Relaxed structures from a DFT study of interstitial C near the interface of SiO2 on 4H-SiC(11-20)

They can include metastable forms and reference structures, such as a clean host or a free molecule. Learned potentials proposed many of the starting structures, and made any amorphous part.

A periodic cell (C81H4O57Si106, charge +2), relaxed in r2SCAN:
248
Lattice="10.6618 0 0 0 10.0772 0 0.455 0.5969 26.1351" pbc="T T T"
C 8.099 2.13 0.508
Si 2.797 0.176 0.608
C 2.808 2.097 0.59
C 6.419 9.532 0.612
Si 8.116 0.229 0.699
Si 4.565 5.204 0.7
C 4.546 7.095 0.65
C 10.043 7.242 0.729
Si 6.338 7.639 0.653
C 1.081 9.535 0.746
Si 1.008 2.655 0.763
Si 6.324 2.742 0.751
C 0.925 4.551 0.762
C 6.33 4.614 0.8
Si 9.915 5.373 0.763
Si 1.169 7.69 0.873
Si 5.44 0.17 2.143
Si 9.011 2.75 2.116
Si 0.118 0.193 2.207
C 5.452 2.058 2.244
Si 3.688 2.69 2.173
C 3.675 4.573 2.224
C 9.018 4.641 2.249
C 7.262 7.125 2.213
Si 3.71 7.733 2.235
Si 9.037 7.791 2.216
C 3.667 9.636 2.184
C 9.009 9.677 2.215
C 0.107 2.076 2.253
Si 1.903 5.184 2.266
Si 7.24 5.243 2.288
C 1.974 7.053 2.359
Si 2.79 0.189 3.727
Si 8.116 0.217 3.735
C 2.783 2.081 3.731
C 8.121 2.109 3.704
Si 6.367 7.753 3.746
C 6.347 9.637 3.712
Si 1.002 2.703 3.775
Si 6.34 2.704 3.761
C 1.005 4.583 3.8
C 6.337 4.593 3.796
Si 4.567 5.222 3.759
Si 9.899 5.235 3.781
C 4.6 7.121 3.767
C 9.904 7.136 3.771
Si 1.024 7.742 3.802
C 1.018 9.631 3.75
Si 0.119 0.192 5.281
Si 5.451 0.19 5.26
C 0.115 2.082 5.311
C 5.45 2.082 5.302
Si 3.673 2.706 5.271
Si 9.004 2.716 5.264
C 3.673 4.596 5.302
C 9.004 4.602 5.311
Si 1.9 5.227 5.31
Si 7.229 5.231 5.308
C 1.908 7.122 5.334
C 7.238 7.127 5.3
Si 3.684 7.747 5.29
Si 9.008 7.757 5.292
C 3.677 9.635 5.279
C 9.001 9.647 5.284
Si 2.783 0.192 6.808
Si 8.112 0.197 6.811
C 2.782 2.087 6.825
C 8.112 2.09 6.819
Si 1.005 2.712 6.835
Si 6.336 2.71 6.827
C 1.005 4.599 6.85
C 6.335 4.598 6.846
Si 4.563 5.231 6.826
Si 9.893 5.234 6.829
C 4.567 7.125 6.841
C 9.896 7.13 6.84
Si 1.01 7.753 6.84
Si 6.341 7.752 6.821
C 1.006 9.64 6.832
C 6.337 9.639 6.818
Si 5.444 0.193 8.347
Si 10.772 0.199 8.354
C 5.445 2.086 8.382
C 10.776 2.091 8.391
Si 3.67 2.712 8.352
Si 8.999 2.714 8.352
C 3.667 4.602 8.376
C 8.998 4.602 8.369
Si 1.893 5.235 8.365
Si 7.224 5.232 8.36
C 1.897 7.129 8.385
C 7.224 7.127 8.374
Si 3.671 7.752 8.361
Si 8.999 7.755 8.358
C 3.669 9.639 8.363
C 8.996 9.642 8.364
C 2.783 2.094 9.906
C 8.111 2.087 9.906
Si 1.005 2.719 9.918
Si 6.334 2.707 9.909
C 1 4.605 9.912
C 6.327 4.595 9.906
Si 4.561 5.238 9.889
Si 9.885 5.236 9.883
C 4.56 7.127 9.921
C 9.889 7.13 9.909
Si 0.999 7.761 9.892
Si 6.335 7.754 9.894
C 6.326 9.641 9.904
C 0.996 9.651 9.907
Si 2.774 10.276 9.88
Si 8.103 10.272 9.886
Si 3.673 2.722 11.424
Si 9.003 2.712 11.426
C 3.658 4.614 11.447
C 8.988 4.599 11.422
Si 1.884 5.249 11.42
Si 7.214 5.229 11.413
C 1.887 7.139 11.444
C 7.227 7.116 11.442
Si 3.656 7.755 11.431
Si 9.001 7.757 11.428
C 3.658 9.63 11.439
C 8.988 9.642 11.435
Si 5.435 10.267 11.432
Si 10.752 10.291 11.42
C 5.441 2.085 11.488
C 10.78 2.108 11.499
C 2.765 2.068 12.924
Si 9.864 5.253 12.924
Si 0.99 7.797 12.937
Si 2.698 10.275 12.896
C 8.108 2.068 12.968
Si 6.365 2.716 13.004
C 0.995 4.635 12.969
C 6.32 4.601 12.978
Si 4.554 5.224 12.965
C 9.893 7.136 12.988
C 4.558 7.157 13.009
Si 6.356 7.735 12.967
C 6.329 9.605 12.958
C 0.953 9.658 12.974
Si 8.102 10.243 12.971
Si 1.019 2.745 13.05
Si 8.978 2.75 14.425
C 3.415 4.692 14.432
Si 3.694 1.996 14.499
C 8.992 4.626 14.453
Si 7.239 5.258 14.452
Si 1.718 5.44 14.477
C 7.215 7.114 14.524
C 1.923 7.248 14.488
Si 8.971 7.707 14.528
C 8.993 9.568 14.497
Si 5.535 10.176 14.521
Si 10.697 10.273 14.49
C 5.574 1.958 14.561
C 10.727 2.079 14.583
Si 3.74 7.518 14.618
C 3.609 10.123 14.597
C 3.508 3.693 15.405
H 8.492 9.959 15.393
O 3.283 9.04 15.533
O 6.389 4.768 15.754
O 0.861 5.081 15.788
O 4.733 7.018 15.817
O 6.046 9.313 15.809
O 0.76 9.662 15.842
O 8.469 2.331 15.938
Si 9.912 5.328 15.921
O 9.671 6.955 15.859
Si 1.67 8.354 15.931
O 5.765 2.283 15.986
O 0.349 2.448 16.003
Si 6.258 7.684 16.019
H 2.69 3.671 16.133
Si 5.226 3.802 16.275
Si 9.667 2.796 16.957
O 9.54 4.422 17.212
O 1.671 7.58 17.309
O 6.947 7.37 17.443
O 4.661 4.408 17.614
O 9.602 2.057 18.346
Si 1.777 7.74 18.943
Si 7.205 8.003 18.954
O 8.647 8.757 18.961
O 3.352 8.024 19.128
O 5.91 8.958 19.138
Si 4.699 4.212 19.216
O 0.658 8.841 19.316
O 4.057 2.788 19.48
O 6.26 4.251 19.546
O 3.807 10.398 19.609
O 1.481 6.404 19.803
Si 4.456 8.964 19.845
O 3.857 5.352 19.934
Si 9.346 2.051 19.951
Si 9.869 9.124 19.995
O 7.241 6.959 20.174
Si 3.343 1.647 20.341
O 1.752 1.877 20.283
O 7.819 2.346 20.342
O 9.758 0.586 20.418
O 10.24 3.163 20.693
Si 2.529 5.659 20.814
Si 6.965 3.606 20.858
Si 1.044 2.913 21.31
O 1.842 4.317 21.353
O 9.765 8.329 21.381
O 4.611 8.572 21.392
O 7.813 4.798 21.512
Si 7.212 6.29 21.663
O 3.726 1.645 21.896
O 5.798 3.189 21.862
O 3.03 6.575 22.049
O 5.68 6.31 22.201
Si 4.432 7.324 22.411
Si 5.001 2.115 22.755
O 1.02 2.277 22.799
O 8.125 7.007 22.776
Si 9.031 8.341 22.822
O 5.929 0.843 23.006
O 8.064 9.595 23.097
Si 7.243 0.639 23.928
O 8.075 2.037 23.913
O 4.424 7.897 23.91
O 10.041 3.777 24.027
O 10.175 8.28 23.964
O 4.517 2.823 24.102
Si 0.855 3.134 24.163
O 2.226 4.019 24.326
O 7.586 4.57 24.429
Si 8.643 3.315 24.733
Si 3.627 3.665 25.133
Si 3.962 8.37 25.374
Si 10.306 8.996 25.399
O 6.492 10.462 25.374
O 4.317 5.097 25.515
Si 7.765 5.81 25.491
O 7.448 7.436 25.459
O 0.965 9.978 25.521
O 3.874 10.009 25.471
O 9.141 10.125 25.507
O 0.747 2.466 25.637
H 6.012 2.887 25.729
O 9.376 5.665 25.661
O 2.472 7.763 25.692
H 1.907 5.54 26.024

A periodic cell (C81H4O57Si106), relaxed in r2SCAN:
248
Lattice="10.6618 0 0 0 10.0772 0 0.455 0.5969 26.1351" pbc="T T T"
C 8.087 2.134 0.514
Si 2.786 0.179 0.614
C 2.785 2.099 0.606
C 4.537 7.096 0.649
C 6.412 9.533 0.622
Si 8.106 0.232 0.708
Si 4.555 5.204 0.7
C 10.034 7.246 0.726
Si 6.329 7.641 0.66
C 1.07 9.539 0.748
Si 0.988 2.656 0.765
Si 6.312 2.746 0.755
C 0.912 4.553 0.76
C 6.32 4.619 0.802
Si 9.903 5.377 0.766
Si 1.161 7.694 0.869
Si 5.427 0.173 2.148
Si 8.995 2.754 2.124
Si 0.106 0.196 2.212
C 5.436 2.061 2.241
Si 3.67 2.692 2.181
C 3.662 4.575 2.219
C 9.005 4.644 2.247
C 7.253 7.127 2.212
Si 3.699 7.734 2.235
Si 9.027 7.794 2.218
C 3.655 9.638 2.182
C 8.998 9.68 2.216
C 0.088 2.079 2.252
Si 1.89 5.186 2.267
Si 7.228 5.246 2.293
C 1.963 7.056 2.353
Si 2.776 0.192 3.731
Si 8.102 0.22 3.74
C 2.765 2.083 3.73
C 8.103 2.112 3.701
Si 6.355 7.756 3.748
C 1.004 9.634 3.747
C 6.332 9.64 3.708
Si 0.985 2.705 3.778
Si 6.322 2.706 3.765
C 0.99 4.586 3.792
C 6.322 4.595 3.792
Si 4.552 5.224 3.76
Si 9.885 5.238 3.783
C 4.588 7.123 3.757
C 9.892 7.139 3.764
Si 1.012 7.744 3.802
Si 0.104 0.194 5.287
Si 5.435 0.193 5.265
C 0.096 2.084 5.304
C 5.431 2.085 5.296
Si 3.653 2.709 5.277
Si 8.985 2.72 5.27
C 3.657 4.599 5.29
C 8.987 4.606 5.302
Si 1.884 5.229 5.31
Si 7.212 5.234 5.311
C 1.895 7.125 5.324
C 7.226 7.13 5.289
Si 3.671 7.75 5.286
Si 8.995 7.76 5.293
C 3.66 9.639 5.273
C 8.985 9.651 5.278
Si 2.765 0.196 6.814
Si 8.094 0.2 6.816
C 2.76 2.09 6.818
C 8.091 2.094 6.812
Si 0.983 2.715 6.84
Si 6.314 2.714 6.833
C 0.987 4.602 6.835
C 6.317 4.602 6.835
Si 4.545 5.233 6.825
Si 9.876 5.237 6.83
C 4.553 7.128 6.816
C 9.882 7.134 6.827
Si 0.996 7.756 6.841
Si 6.327 7.755 6.819
C 0.988 9.644 6.826
C 6.319 9.643 6.809
Si 3.658 7.755 8.346
Si 5.424 0.197 8.352
Si 10.754 0.202 8.364
C 5.421 2.091 8.373
C 10.752 2.095 8.381
Si 3.645 2.716 8.359
Si 8.975 2.719 8.358
C 3.648 4.603 8.353
C 8.979 4.607 8.353
Si 1.876 5.237 8.362
Si 7.205 5.236 8.363
C 1.884 7.133 8.367
C 7.214 7.132 8.352
Si 8.988 7.759 8.357
C 3.648 9.644 8.352
C 8.978 9.647 8.353
C 2.752 2.092 9.899
C 8.081 2.094 9.897
Si 0.977 2.724 9.924
Si 6.303 2.717 9.917
C 0.982 4.608 9.888
C 6.305 4.604 9.89
Si 4.533 5.234 9.887
Si 9.87 5.24 9.879
C 4.55 7.129 9.865
C 9.884 7.135 9.887
Si 0.992 7.764 9.895
Si 6.324 7.757 9.883
C 6.307 9.648 9.891
C 0.975 9.655 9.904
Si 2.752 10.277 9.892
Si 8.084 10.277 9.889
Si 3.631 2.723 11.435
Si 8.969 2.723 11.43
C 3.646 4.605 11.42
C 8.962 4.608 11.393
Si 1.875 5.247 11.411
Si 7.197 5.235 11.412
C 1.885 7.143 11.421
C 7.239 7.13 11.404
Si 3.664 7.754 11.391
Si 9.004 7.768 11.42
C 3.635 9.641 11.425
C 8.969 9.654 11.422
Si 5.404 10.278 11.431
Si 10.742 10.295 11.446
C 5.406 2.095 11.475
C 10.744 2.113 11.489
C 4.619 7.094 12.844
C 0.951 4.659 12.924
Si 9.861 5.266 12.892
Si 6.347 7.763 12.917
C 2.7 2.047 12.959
C 8.07 2.076 12.967
Si 6.32 2.716 13.02
C 6.326 4.596 12.963
Si 4.555 5.227 12.963
C 9.896 7.15 12.963
Si 1.013 7.797 12.96
C 6.282 9.646 12.951
C 0.948 9.663 12.985
Si 2.727 10.243 12.973
Si 8.053 10.256 12.957
Si 0.974 2.764 13.051
C 3.485 4.639 14.329
Si 3.652 2.731 14.353
Si 8.954 2.764 14.419
C 8.991 4.639 14.415
Si 7.241 5.3 14.428
Si 1.824 5.413 14.399
Si 3.816 7.67 14.365
C 3.687 9.522 14.443
C 8.942 9.585 14.446
C 7.206 7.161 14.477
C 2.004 7.27 14.47
Si 8.963 7.727 14.496
Si 5.417 10.203 14.532
Si 10.654 10.244 14.506
C 5.409 2.027 14.588
C 10.695 2.067 14.59
H 8.44 9.961 15.345
C 3.618 3.935 15.698
O 0.892 5.085 15.694
O 4.708 7.258 15.713
O 6.459 4.871 15.771
Si 9.956 5.345 15.85
O 9.651 6.956 15.819
O 3.002 9.534 15.756
O 6.154 9.456 15.806
O 8.448 2.377 15.941
Si 1.744 8.435 15.922
O 0.508 9.485 15.865
O 0.324 2.439 16.013
O 5.819 2.388 15.953
Si 6.246 7.808 15.959
Si 5.307 3.906 16.346
H 2.833 4.115 16.421
Si 9.652 2.842 16.939
O 9.588 4.469 17.175
O 1.706 7.591 17.294
O 6.926 7.458 17.407
O 5.048 4.55 17.773
O 9.5 2.147 18.358
Si 1.832 7.725 18.896
Si 7.232 8.021 18.918
O 8.684 8.766 18.961
O 3.41 7.992 19.154
O 5.96 8.991 19.2
Si 4.85 4.228 19.303
O 0.722 8.822 19.335
O 4.217 2.772 19.448
O 3.795 10.39 19.617
O 6.36 4.269 19.798
O 1.541 6.388 19.776
Si 4.484 8.973 19.848
Si 9.374 2.075 19.962
O 3.91 5.296 20.022
Si 9.925 9.135 19.962
O 7.292 6.949 20.137
O 1.836 1.979 20.249
Si 3.417 1.687 20.298
O 9.853 0.609 20.363
O 7.893 2.322 20.547
O 10.292 3.189 20.678
Si 2.565 5.676 20.822
Si 7.074 3.605 21.064
Si 1.09 2.956 21.3
O 1.843 4.374 21.423
O 9.803 8.375 21.375
O 4.629 8.615 21.413
O 7.92 4.842 21.644
Si 7.251 6.32 21.64
O 3.787 1.708 21.861
O 5.917 3.218 22.094
O 3.053 6.612 22.054
O 5.713 6.342 22.18
Si 4.461 7.35 22.403
Si 5.017 2.103 22.806
O 1.043 2.289 22.786
O 8.118 7.085 22.764
Si 9.056 8.387 22.799
O 5.91 0.801 23.037
O 8.108 9.652 23.088
Si 7.244 0.64 23.938
O 8.051 2.051 23.931
O 4.446 7.898 23.918
O 10.033 3.768 24.025
O 10.182 8.299 23.961
O 4.455 2.74 24.159
Si 0.854 3.136 24.153
O 2.215 4.032 24.339
O 7.58 4.576 24.442
Si 8.636 3.323 24.746
Si 3.605 3.657 25.153
Si 3.961 8.373 25.372
Si 10.299 9.003 25.4
O 6.49 10.454 25.382
O 4.317 5.084 25.512
Si 7.757 5.817 25.498
O 7.442 7.442 25.463
O 0.956 9.984 25.522
O 3.864 10.013 25.475
O 9.132 10.132 25.513
O 0.741 2.467 25.629
H 6.007 2.896 25.726
O 9.37 5.67 25.658
O 2.466 7.77 25.685
H 1.891 5.541 26.021

A periodic cell (C81H4O57Si106, charge -1, net moment 1 μB), relaxed in r2SCAN:
248
Lattice="10.6618 0 0 0 10.0772 0 0.455 0.5969 26.1351" pbc="T T T"
C 8.102 2.137 0.508
Si 2.801 0.177 0.615
C 2.802 2.099 0.598
C 4.551 7.093 0.642
Si 6.343 7.644 0.642
C 6.42 9.539 0.592
Si 8.12 0.233 0.696
Si 4.57 5.201 0.697
C 10.049 7.245 0.72
C 1.084 9.536 0.745
Si 1.005 2.655 0.764
Si 6.328 2.745 0.751
C 0.93 4.553 0.762
C 6.337 4.618 0.797
Si 9.92 5.376 0.768
Si 1.172 7.692 0.877
Si 5.45 0.172 2.145
Si 9.016 2.752 2.126
Si 0.125 0.194 2.214
C 5.459 2.061 2.238
Si 3.693 2.691 2.179
C 3.685 4.574 2.219
C 9.027 4.644 2.249
C 7.271 7.13 2.2
Si 3.722 7.732 2.236
Si 9.047 7.794 2.217
C 3.677 9.637 2.181
C 9.014 9.681 2.211
C 0.111 2.078 2.251
Si 1.912 5.186 2.271
Si 7.249 5.247 2.291
C 1.984 7.055 2.354
Si 2.805 0.19 3.738
Si 8.131 0.218 3.746
C 2.796 2.082 3.728
C 8.133 2.111 3.703
Si 6.384 7.755 3.749
C 1.031 9.632 3.748
C 6.361 9.639 3.706
Si 1.014 2.703 3.779
Si 6.352 2.705 3.767
C 1.02 4.585 3.796
C 6.352 4.595 3.792
Si 4.582 5.223 3.765
Si 9.914 5.237 3.789
C 4.617 7.122 3.756
C 9.919 7.139 3.763
Si 1.04 7.743 3.81
Si 0.14 0.192 5.3
Si 5.471 0.191 5.274
C 0.132 2.083 5.301
C 5.468 2.084 5.296
Si 3.69 2.707 5.281
Si 9.021 2.717 5.277
C 3.694 4.598 5.296
C 9.025 4.605 5.309
Si 1.92 5.228 5.32
Si 7.249 5.232 5.319
C 1.929 7.123 5.327
C 7.261 7.129 5.289
Si 3.707 7.748 5.295
Si 9.031 7.758 5.304
C 3.696 9.636 5.276
C 9.02 9.649 5.284
Si 2.808 0.192 6.829
Si 8.138 0.198 6.835
C 2.804 2.087 6.814
C 8.133 2.091 6.816
Si 1.025 2.711 6.838
Si 6.357 2.711 6.841
C 1.032 4.6 6.843
C 6.363 4.601 6.845
Si 4.589 5.23 6.839
Si 9.92 5.235 6.845
C 4.596 7.125 6.822
C 9.924 7.132 6.836
Si 6.37 7.752 6.831
C 1.03 9.641 6.837
C 6.361 9.64 6.816
Si 1.04 7.753 6.856
Si 5.474 0.194 8.373
Si 10.804 0.198 8.391
C 5.47 2.088 8.373
C 10.798 2.09 8.36
Si 3.693 2.709 8.362
Si 9.024 2.715 8.369
C 3.702 4.599 8.367
C 9.032 4.604 8.369
Si 1.927 5.235 8.381
Si 7.258 5.234 8.382
C 1.933 7.131 8.377
C 7.264 7.129 8.361
Si 3.708 7.75 8.364
Si 9.039 7.757 8.382
C 3.697 9.638 8.363
C 9.026 9.645 8.372
C 2.8 2.083 9.88
C 8.13 2.092 9.9
Si 1.024 2.715 9.902
Si 6.357 2.711 9.926
C 1.043 4.606 9.902
C 6.373 4.602 9.912
Si 4.598 5.228 9.912
Si 9.931 5.238 9.906
C 4.609 7.122 9.879
C 9.938 7.135 9.91
Si 1.048 7.763 9.921
Si 6.384 7.754 9.906
C 1.025 9.648 9.932
C 6.363 9.643 9.909
Si 2.803 10.267 9.917
Si 8.143 10.275 9.927
C 10.788 2.104 11.415
Si 3.678 2.698 11.424
Si 9.022 2.716 11.444
C 3.708 4.584 11.437
C 9.048 4.609 11.428
Si 1.945 5.246 11.441
Si 7.273 5.233 11.45
C 1.949 7.137 11.434
C 7.303 7.132 11.426
Si 3.722 7.742 11.413
C 3.696 9.628 11.448
C 5.457 2.093 11.461
Si 9.074 7.769 11.468
C 9.025 9.653 11.466
Si 5.46 10.279 11.458
Si 10.804 10.288 11.513
C 2.745 2.045 12.895
C 4.683 7.055 12.867
Si 6.409 7.775 12.939
C 8.1 2.091 12.972
Si 1.012 2.74 12.952
Si 6.353 2.708 13.023
C 1.097 4.642 12.971
C 6.384 4.595 12.995
Si 4.61 5.176 12.986
Si 9.966 5.26 12.951
C 9.975 7.144 13.01
Si 1.1 7.757 13.014
C 6.325 9.661 12.99
Si 2.768 10.242 13.001
Si 8.128 10.277 13.025
C 1.022 9.633 13.059
C 10.71 2.212 14.362
Si 3.581 2.595 14.422
Si 9.023 2.805 14.415
C 9.008 4.661 14.43
Si 3.882 7.664 14.367
C 5.377 2.042 14.547
Si 1.993 5.266 14.546
Si 7.29 5.344 14.465
C 2.135 7.115 14.479
C 7.275 7.2 14.483
C 3.71 9.505 14.491
C 9.015 9.608 14.513
C 3.745 4.489 14.579
Si 9.052 7.741 14.562
Si 5.445 10.225 14.586
Si 10.794 10.162 14.707
H 8.484 9.956 15.407
C 0.554 1.594 15.577
H 2.925 2.091 15.641
O 4.771 7.251 15.715
O 0.93 4.965 15.756
O 6.448 5.024 15.83
O 0.431 8.942 15.82
O 2.982 9.41 15.788
O 8.44 2.377 15.907
O 5.506 2.691 15.861
Si 9.988 5.277 15.877
O 9.635 6.866 15.877
Si 6.3 7.823 15.95
Si 1.823 8.2 15.945
O 6.188 9.472 15.854
Si 5.018 4.276 15.98
O 10.87 2.064 16.852
Si 9.436 2.81 17.121
O 9.55 4.442 17.199
O 1.815 7.386 17.341
O 6.92 7.46 17.415
O 4.473 4.58 17.466
O 8.837 2.346 18.52
Si 1.802 7.67 18.919
Si 7.186 8.065 18.896
O 8.638 8.793 18.941
Si 4.623 4.188 19.014
O 3.361 7.975 19.233
O 5.906 9.02 19.192
O 3.899 2.791 19.282
O 0.671 8.787 19.273
O 6.177 4.048 19.445
O 3.747 10.393 19.578
O 1.484 6.371 19.841
O 3.889 5.28 19.942
Si 4.436 8.989 19.856
Si 9.892 9.167 19.912
Si 9.139 2.098 20.065
O 7.222 6.996 20.11
Si 3.274 1.674 20.229
O 9.781 0.651 20.261
O 1.677 1.862 20.27
O 10.164 3.167 20.726
O 7.706 2.27 20.791
Si 2.558 5.615 20.796
Si 6.819 3.612 20.872
Si 0.988 2.909 21.286
O 1.826 4.292 21.355
O 7.713 4.831 21.415
O 9.781 8.461 21.36
O 4.578 8.645 21.43
Si 7.202 6.343 21.588
O 3.708 1.694 21.787
O 5.634 3.373 21.925
O 3.06 6.538 22.041
O 5.702 6.395 22.195
Si 4.42 7.358 22.393
Si 4.925 2.169 22.712
O 8.169 7.026 22.689
O 0.998 2.281 22.795
Si 9.028 8.388 22.777
O 5.912 0.934 22.962
O 8.019 9.606 23.096
Si 7.204 0.677 23.896
O 8.082 2.043 23.926
O 4.403 7.898 23.911
O 10.156 8.311 23.943
O 10.039 3.793 24.034
O 4.423 2.748 24.118
Si 0.851 3.142 24.152
O 2.209 4.044 24.333
O 7.593 4.581 24.422
Si 8.645 3.323 24.737
Si 3.605 3.662 25.14
O 7.447 7.437 25.442
Si 3.961 8.369 25.375
Si 10.31 9.001 25.388
O 6.482 10.475 25.352
O 4.329 5.081 25.508
Si 7.769 5.814 25.49
O 0.975 9.977 25.515
O 3.871 10.008 25.475
O 9.155 10.133 25.509
O 0.751 2.47 25.628
H 6.019 2.903 25.718
O 9.379 5.674 25.663
O 2.47 7.762 25.694
H 1.909 5.542 26.023

A periodic cell (C81H4O57Si106, charge -2), relaxed in r2SCAN:
248
Lattice="10.6618 0 0 0 10.0772 0 0.455 0.5969 26.1351" pbc="T T T"
C 8.099 2.13 0.507
Si 2.799 0.171 0.622
C 2.801 2.093 0.602
C 4.545 7.083 0.642
Si 6.334 7.643 0.647
C 6.412 9.536 0.587
Si 8.116 0.224 0.697
Si 4.567 5.195 0.704
C 10.044 7.24 0.716
C 1.081 9.53 0.738
Si 1.007 2.651 0.775
Si 6.323 2.738 0.76
C 0.928 4.547 0.76
C 6.333 4.61 0.8
Si 9.918 5.37 0.772
Si 1.169 7.686 0.878
Si 5.445 0.156 2.14
Si 9.017 2.748 2.131
Si 0.128 0.189 2.213
C 5.456 2.052 2.244
Si 3.69 2.685 2.188
C 3.68 4.567 2.221
C 9.027 4.638 2.248
C 7.269 7.124 2.194
Si 3.725 7.732 2.241
Si 9.042 7.789 2.217
C 3.675 9.63 2.179
C 9.011 9.676 2.208
C 0.111 2.071 2.255
Si 1.907 5.18 2.274
Si 7.249 5.243 2.295
C 1.98 7.049 2.352
Si 2.801 0.182 3.733
C 2.794 2.076 3.735
C 8.133 2.107 3.705
Si 6.377 7.755 3.739
C 1.028 9.627 3.743
C 6.358 9.637 3.704
Si 8.127 0.215 3.753
Si 1.014 2.698 3.785
Si 6.351 2.701 3.771
C 1.017 4.58 3.798
C 6.353 4.591 3.792
Si 4.583 5.219 3.766
Si 9.911 5.234 3.788
C 4.613 7.115 3.756
C 9.914 7.133 3.758
Si 1.036 7.741 3.812
Si 0.14 0.18 5.297
Si 5.475 0.191 5.277
C 0.131 2.075 5.306
C 5.469 2.082 5.303
Si 3.691 2.704 5.284
Si 9.021 2.713 5.281
C 3.698 4.592 5.295
C 9.024 4.6 5.31
Si 1.923 5.224 5.319
Si 7.248 5.231 5.316
C 1.929 7.117 5.324
C 7.258 7.127 5.283
Si 3.704 7.746 5.29
Si 9.032 7.758 5.302
C 3.696 9.634 5.276
C 9.022 9.645 5.282
Si 2.813 0.191 6.831
Si 8.137 0.191 6.827
C 2.804 2.085 6.821
C 8.132 2.086 6.821
Si 1.026 2.708 6.838
Si 6.359 2.708 6.844
C 1.036 4.597 6.842
C 6.365 4.597 6.846
Si 4.591 5.23 6.833
Si 9.924 5.231 6.841
C 4.597 7.123 6.816
C 9.924 7.128 6.832
Si 1.039 7.753 6.846
Si 6.372 7.752 6.826
C 1.034 9.638 6.835
C 6.363 9.637 6.814
Si 0.148 0.197 8.39
C 5.471 2.084 8.379
C 10.8 2.089 8.365
Si 3.696 2.707 8.364
Si 9.026 2.713 8.366
C 3.707 4.597 8.367
C 9.039 4.602 8.367
Si 1.932 5.235 8.374
Si 7.265 5.232 8.377
C 1.936 7.129 8.37
C 7.267 7.126 8.358
Si 3.712 7.751 8.357
Si 9.041 7.756 8.374
C 3.702 9.637 8.363
C 9.031 9.644 8.37
Si 5.476 10.265 8.367
C 2.802 2.078 9.886
C 8.132 2.091 9.904
Si 1.029 2.713 9.9
Si 6.359 2.711 9.923
C 1.05 4.603 9.901
C 6.382 4.6 9.911
Si 4.606 5.226 9.905
Si 9.938 5.238 9.897
C 4.614 7.12 9.874
C 9.945 7.134 9.904
Si 1.057 7.762 9.912
Si 6.389 7.755 9.896
C 1.032 9.645 9.931
C 6.369 9.643 9.909
Si 2.809 10.261 9.911
Si 8.15 10.273 9.922
C 10.791 2.099 11.416
Si 3.682 2.698 11.422
Si 9.027 2.713 11.439
C 3.717 4.583 11.434
C 9.057 4.607 11.426
Si 1.955 5.244 11.433
Si 7.281 5.234 11.441
C 1.957 7.134 11.429
C 7.312 7.132 11.421
Si 3.728 7.743 11.402
C 5.461 2.093 11.466
Si 9.082 7.77 11.458
C 3.704 9.628 11.452
C 9.033 9.653 11.461
Si 5.468 10.28 11.458
Si 10.809 10.283 11.503
C 2.75 2.043 12.903
Si 1.019 2.736 12.938
Si 9.975 5.26 12.94
C 4.695 7.056 12.858
Si 6.422 7.778 12.929
C 8.11 2.088 12.976
Si 6.357 2.706 13.02
C 1.106 4.64 12.969
C 6.393 4.595 12.993
Si 4.619 5.178 12.975
C 9.985 7.142 13.004
Si 1.11 7.754 13.001
C 6.34 9.662 12.991
Si 2.78 10.242 13.004
Si 8.145 10.271 13.02
C 1.031 9.632 13.057
C 10.714 2.248 14.374
Si 3.585 2.596 14.424
Si 9.015 2.824 14.414
C 9.012 4.672 14.426
Si 3.895 7.664 14.355
C 5.381 2.041 14.548
Si 2.006 5.266 14.534
Si 7.293 5.349 14.458
C 2.147 7.116 14.474
C 7.282 7.202 14.48
Si 9.059 7.735 14.549
C 3.725 9.504 14.49
C 9.039 9.602 14.51
C 3.756 4.49 14.574
Si 5.457 10.225 14.579
Si 10.822 10.125 14.711
H 8.509 9.952 15.404
C 0.541 1.585 15.537
H 2.936 2.113 15.656
O 4.781 7.25 15.709
O 0.944 4.966 15.75
O 6.456 5.026 15.829
O 3.007 9.399 15.797
O 8.429 2.385 15.903
O 5.52 2.693 15.862
Si 10.002 5.278 15.867
O 9.649 6.867 15.872
Si 6.308 7.825 15.941
Si 1.849 8.191 15.947
O 0.459 8.944 15.852
O 6.2 9.474 15.853
Si 5.026 4.277 15.972
O 10.849 2.008 16.829
Si 9.44 2.801 17.108
O 9.577 4.431 17.19
O 1.838 7.37 17.342
O 6.922 7.46 17.411
O 4.481 4.58 17.462
O 8.847 2.349 18.515
Si 1.808 7.663 18.916
Si 7.187 8.062 18.892
O 8.64 8.79 18.941
Si 4.627 4.184 19.007
O 3.364 7.975 19.242
O 5.91 9.018 19.195
O 3.898 2.79 19.277
O 0.673 8.779 19.265
O 6.18 4.04 19.441
O 3.754 10.393 19.58
O 1.488 6.365 19.84
O 3.893 5.276 19.937
Si 4.441 8.988 19.862
Si 9.897 9.163 19.909
Si 9.146 2.098 20.06
O 7.222 6.988 20.1
O 9.787 0.649 20.25
Si 3.28 1.675 20.232
O 1.682 1.857 20.274
O 10.171 3.164 20.723
O 7.712 2.268 20.783
Si 2.564 5.611 20.794
Si 6.822 3.609 20.87
Si 0.992 2.904 21.293
O 1.832 4.287 21.35
O 7.717 4.83 21.406
O 9.791 8.46 21.356
O 4.582 8.645 21.435
Si 7.203 6.342 21.583
O 3.715 1.696 21.787
O 5.636 3.374 21.92
O 3.064 6.536 22.035
O 5.702 6.392 22.186
Si 4.422 7.356 22.399
Si 4.932 2.17 22.718
O 8.171 7.03 22.674
O 0.998 2.278 22.798
Si 9.031 8.39 22.774
O 5.926 0.939 22.949
O 8.026 9.614 23.076
Si 7.216 0.681 23.893
O 8.091 2.049 23.914
O 4.401 7.891 23.913
O 10.154 8.307 23.94
O 10.042 3.79 24.035
O 4.425 2.747 24.117
Si 0.853 3.139 24.162
O 2.215 4.034 24.327
O 7.594 4.579 24.419
Si 8.646 3.323 24.746
Si 3.606 3.655 25.151
O 6.487 10.478 25.338
O 7.438 7.429 25.438
Si 3.957 8.361 25.383
Si 10.305 8.996 25.391
O 4.328 5.077 25.507
Si 7.763 5.809 25.498
O 0.969 9.97 25.502
O 3.869 9.999 25.473
O 9.147 10.129 25.5
O 0.753 2.467 25.633
H 6.015 2.905 25.722
O 9.374 5.667 25.665
O 2.465 7.754 25.689
H 1.91 5.536 26.025
